Relaxed structures from a DFT study of the aqueous equilibrium [Fe(H2O)6]³⁺ + C4H4O4²⁻ ⇌ [Fe(C4H5O4)(OH)(H2O)4]⁺ + H2O; ligand, in any protonation state: succinate

They can include metastable forms and fragments. Learned potentials proposed many of the starting structures.

A dissolved species (4 C, 1 Fe, 14 H and 9 O atoms, charge +1, sextet), relaxed in B3LYP-D4 in a continuum of water:
28
pbc="F F F"
Fe -0.228 -1.577 -0.286
O 1.182 2.122 -0.24
C 0.068 2.608 -0.377
O -0.344 3.114 -1.536
C -0.967 2.718 0.711
C -0.584 2.002 1.999
C -0.32 0.519 1.841
O -0.826 -0.05 0.796
O 0.344 -0.097 2.695
H -1.921 2.35 0.304
H -1.117 3.794 0.904
H 0.305 2.452 2.465
H -1.404 2.105 2.728
O 0.835 -3.13 -1.303
O -0.604 -0.526 -2.099
O 0.577 -2.405 1.481
O -1.822 -2.505 -0.362
O 1.683 -0.588 -0.567
H 0.364 3.034 -2.204
H 0.28 -3.78 -1.764
H 1.507 -2.844 -1.944
H 0.163 -0.331 -2.663
H -1.273 -0.925 -2.679
H 1.485 -2.741 1.404
H 0.601 -1.626 2.116
H -1.962 -3.192 -1.032
H 1.609 0.385 -0.442
H 2.368 -0.885 0.054

A dissolved species (4 C, 1 Fe, 12 H and 8 O atoms, charge +1, sextet), relaxed in B3LYP-D4 in a continuum of water:
25
pbc="F F F"
Fe 0.789 -1.602 -0.64
O 1.6 0.304 -0.494
C 0.45 0.866 -0.525
O -0.551 0.131 -0.767
C 0.305 2.335 -0.246
C -0.878 2.654 0.666
C -0.807 1.985 2.014
O -1.637 2.523 2.903
O -0.087 1.035 2.292
H 1.248 2.711 0.172
H 0.147 2.834 -1.216
H -1.829 2.331 0.209
H -0.966 3.739 0.818
O 2.166 -2.805 -0.666
O 0.752 -1.469 -2.754
O -0.887 -2.857 -0.648
O 0.576 -1.508 1.444
H -1.583 2.034 3.747
H 2.639 -3.038 -1.481
H -0.037 -1.043 -3.131
H 0.867 -2.305 -3.238
H -1.731 -2.435 -0.885
H -0.818 -3.654 -1.201
H -0.053 -2.145 1.821
H 0.325 -0.622 1.801

A dissolved species (4 C, 1 Fe, 12 H and 8 O atoms, charge +1, sextet), relaxed in B3LYP-D4 in a continuum of water:
25
pbc="F F F"
Fe -0.385 0.784 -0.529
O 1.142 0.651 0.647
C 1.988 -0.354 0.584
O 2.821 -0.44 -0.321
C 1.798 -1.428 1.633
C 0.644 -2.395 1.238
C -0.633 -1.629 0.966
O -0.729 -1.1 -0.233
O -1.493 -1.435 1.829
H 1.563 -0.952 2.595
H 2.722 -2.012 1.731
H 0.926 -2.955 0.335
H 0.481 -3.098 2.066
O -0.275 2.864 -0.743
O 0.964 0.646 -2.124
O -1.878 0.76 -2.006
O -1.739 1.238 1.016
H -1.049 3.402 -0.502
H 0.04 3.201 -1.6
H 0.697 0.092 -2.877
H 1.822 0.293 -1.791
H -2.22 1.622 -2.299
H -2.654 0.203 -1.821
H -1.976 0.393 1.466
H -2.575 1.649 0.739

A dissolved species (4 C, 1 Fe, 14 H and 9 O atoms, charge +1, sextet), relaxed in B3LYP-D4 in a continuum of water:
28
pbc="F F F"
Fe 1.362 -0.824 0.647
O -2.342 -0.73 -0.76
C -2.346 0.347 -0.184
O -2.566 0.357 1.138
C -2.118 1.672 -0.867
C -1.084 1.566 -1.984
C 0.231 0.945 -1.548
O 0.344 0.637 -0.305
O 1.128 0.737 -2.393
H -3.089 1.986 -1.287
H -1.829 2.427 -0.123
H -1.461 0.96 -2.822
H -0.873 2.565 -2.399
O 2.67 -0.815 -0.984
O 2.483 0.758 1.519
O 0.036 -2.143 -0.353
O 2.306 -2.156 1.511
O -0.053 -0.637 2.222
H -2.565 1.261 1.502
H 2.844 -1.682 -1.386
H 2.22 -0.241 -1.681
H 2.042 1.624 1.523
H 2.791 0.604 2.428
H -0.862 -1.771 -0.505
H -0.09 -3.001 0.086
H 1.92 -2.629 2.265
H -0.963 -0.391 1.958
H -0.137 -1.426 2.783

A dissolved species (4 C, 1 Fe, 14 H and 9 O atoms, charge +1, sextet), relaxed in B3LYP-D4 in a continuum of water:
28
pbc="F F F"
Fe -0.279 -1.561 -0.34
O 1.259 2.096 -0.142
C 0.163 2.626 -0.268
O -0.219 3.194 -1.409
C -0.88 2.722 0.814
C -0.529 1.945 2.075
C -0.295 0.464 1.857
O -0.823 -0.054 0.798
O 0.368 -0.197 2.679
H -1.838 2.395 0.383
H -1.004 3.792 1.048
H 0.362 2.355 2.57
H -1.357 2.034 2.797
O 0.735 -3.104 -1.422
O -0.662 -0.443 -2.111
O 0.536 -2.464 1.385
O -1.893 -2.451 -0.418
O 1.65 -0.609 -0.627
H 0.493 3.117 -2.072
H 0.159 -3.739 -1.88
H 1.39 -2.812 -2.078
H -1.357 -0.803 -2.687
H 0.098 -0.256 -2.687
H 1.437 -2.813 1.281
H 0.585 -1.708 2.046
H -2.052 -3.128 -1.095
H 1.61 0.358 -0.449
H 2.344 -0.959 -0.047

A dissolved species (4 C, 1 Fe, 14 H and 9 O atoms, charge +1, sextet), relaxed in B3LYP-D4 in a continuum of water:
28
pbc="F F F"
Fe 1.029 0.46 -0.652
O -0.308 0.664 0.704
C -1.583 0.944 0.636
O -2.021 1.797 -0.148
C -2.499 0.163 1.553
C -1.85 -1.051 2.223
C -1.074 -1.923 1.24
O 0.041 -2.399 1.609
O -1.56 -2.095 0.082
H -3.373 -0.123 0.948
H -2.873 0.867 2.315
H -2.641 -1.669 2.68
H -1.172 -0.744 3.03
O 1.898 -1.098 0.332
O -0.11 -0.893 -1.719
O 2.384 1.759 0.242
O 2.369 0.327 -2.258
O 0.167 2.069 -1.622
H 3.234 1.386 0.534
H 1.242 -1.696 0.825
H 0.085 2.031 -2.59
H -0.695 -1.443 -1.098
H 3.293 0.586 -2.096
H -0.701 -0.49 -2.377
H -0.75 2.168 -1.233
H 2.394 -0.514 -2.746
H 2.588 2.587 -0.227
H 2.486 -1.671 -0.187

A dissolved species (4 C, 1 Fe, 12 H and 8 O atoms, charge +1, sextet), relaxed in B3LYP-D4 in a continuum of water:
25
pbc="F F F"
Fe 1.074 0.96 -1.135
O 1.007 -0.245 0.537
C -0.048 0.317 1.005
O -0.471 1.347 0.41
C -0.747 -0.265 2.199
C -0.79 -1.792 2.194
C -1.478 -2.379 0.989
O -1.805 -3.657 1.153
O -1.71 -1.778 -0.051
H -1.755 0.167 2.258
H -0.192 0.069 3.092
H -1.288 -2.168 3.1
H 0.228 -2.217 2.207
O 0.157 2.405 -2.336
O 2.544 0.477 -2.114
O -0.273 -0.418 -1.984
O 2.177 2.437 -0.12
H -2.208 -4.006 0.334
H -0.486 2.979 -1.885
H 0.752 2.997 -2.828
H 2.503 -0.288 -2.71
H -0.832 -0.916 -1.343
H -0.876 -0.048 -2.651
H 1.661 3.13 0.325
H 2.856 2.895 -0.646

A dissolved species (4 C, 1 Fe, 12 H and 8 O atoms, charge +1, sextet), relaxed in B3LYP-D4 in a continuum of water:
25
pbc="F F F"
Fe -0.383 0.784 -0.53
O 1.144 0.653 0.645
C 1.985 -0.357 0.588
O 2.818 -0.452 -0.316
C 1.788 -1.425 1.642
C 0.634 -2.392 1.249
C -0.641 -1.626 0.969
O -0.73 -1.098 -0.231
O -1.506 -1.431 1.827
H 1.552 -0.943 2.601
H 2.712 -2.01 1.747
H 0.919 -2.957 0.35
H 0.468 -3.09 2.079
O -0.271 2.864 -0.737
O 0.966 0.637 -2.126
O -1.877 0.76 -2.007
O -1.742 1.243 1.01
H -1.079 3.391 -0.612
H 0.156 3.2 -1.544
H 0.696 0.078 -2.874
H 1.823 0.281 -1.791
H -2.214 1.622 -2.309
H -2.657 0.212 -1.814
H -1.985 0.399 1.458
H -2.575 1.658 0.727

A dissolved species with 12 outer waters (4 C, 1 Fe, 38 H and 21 O atoms, charge +1, sextet), relaxed in B3LYP-D4 in a continuum of water:
64
pbc="F F F"
Fe -0.8 -0.339 0.369
O 0.885 3.194 -0.278
C -0.252 3.648 -0.384
O -0.862 3.762 -1.55
C -1.065 4.152 0.783
C -0.635 3.57 2.122
C -0.692 2.057 2.194
O -1.239 1.442 1.213
O -0.205 1.465 3.186
H -2.127 3.961 0.578
H -0.944 5.249 0.796
H 0.393 3.866 2.382
H -1.277 3.964 2.926
O 0.05 -2.059 -0.491
O -1.155 0.504 -1.484
O -0.253 -1.012 2.25
O -2.536 -1.089 0.427
O 1.191 0.439 0.042
H -0.288 3.407 -2.318
H -0.647 -2.693 -0.793
H 0.688 -1.864 -1.232
H -0.617 0.303 -2.293
H -2.119 0.483 -1.727
H 0.573 -1.542 2.418
H -0.183 -0.181 2.799
H -3.177 -0.643 -0.159
H 1.164 1.408 -0.108
H 1.865 0.287 0.776
O 0.398 0.127 -3.645
H 1.093 -0.465 -3.271
H 0.04 -0.326 -4.424
O 3.571 -3.438 -1.313
H 4.417 -3.262 -0.873
H 2.979 -3.778 -0.602
O -3.805 0.557 -1.696
H -4.251 0.226 -2.49
H -3.879 1.546 -1.735
O -0.599 -5.616 0.628
H -1.21 -4.929 0.278
H -0.959 -5.853 1.497
O -2.152 -3.59 -0.542
H -2.482 -2.74 -0.145
H -2.729 -3.778 -1.298
O 2.439 1.948 3.774
H 2.631 1.706 4.692
H 1.462 1.863 3.684
O 2.062 -1.281 -2.045
H 2.715 -1.991 -1.819
H 2.129 -0.596 -1.35
O -3.704 3.279 -1.696
H -4.043 3.713 -2.494
H -2.747 3.484 -1.684
O 1.664 -4.012 0.642
H 0.988 -4.727 0.707
H 1.135 -3.262 0.287
O 3.028 0.02 1.883
H 2.777 -0.847 2.272
H 2.881 0.681 2.602
O 0.488 2.886 -3.588
H 0.527 1.9 -3.63
H 1.413 3.178 -3.571
O 1.993 -2.404 2.771
H 2.042 -2.816 3.646
H 1.954 -3.141 2.106
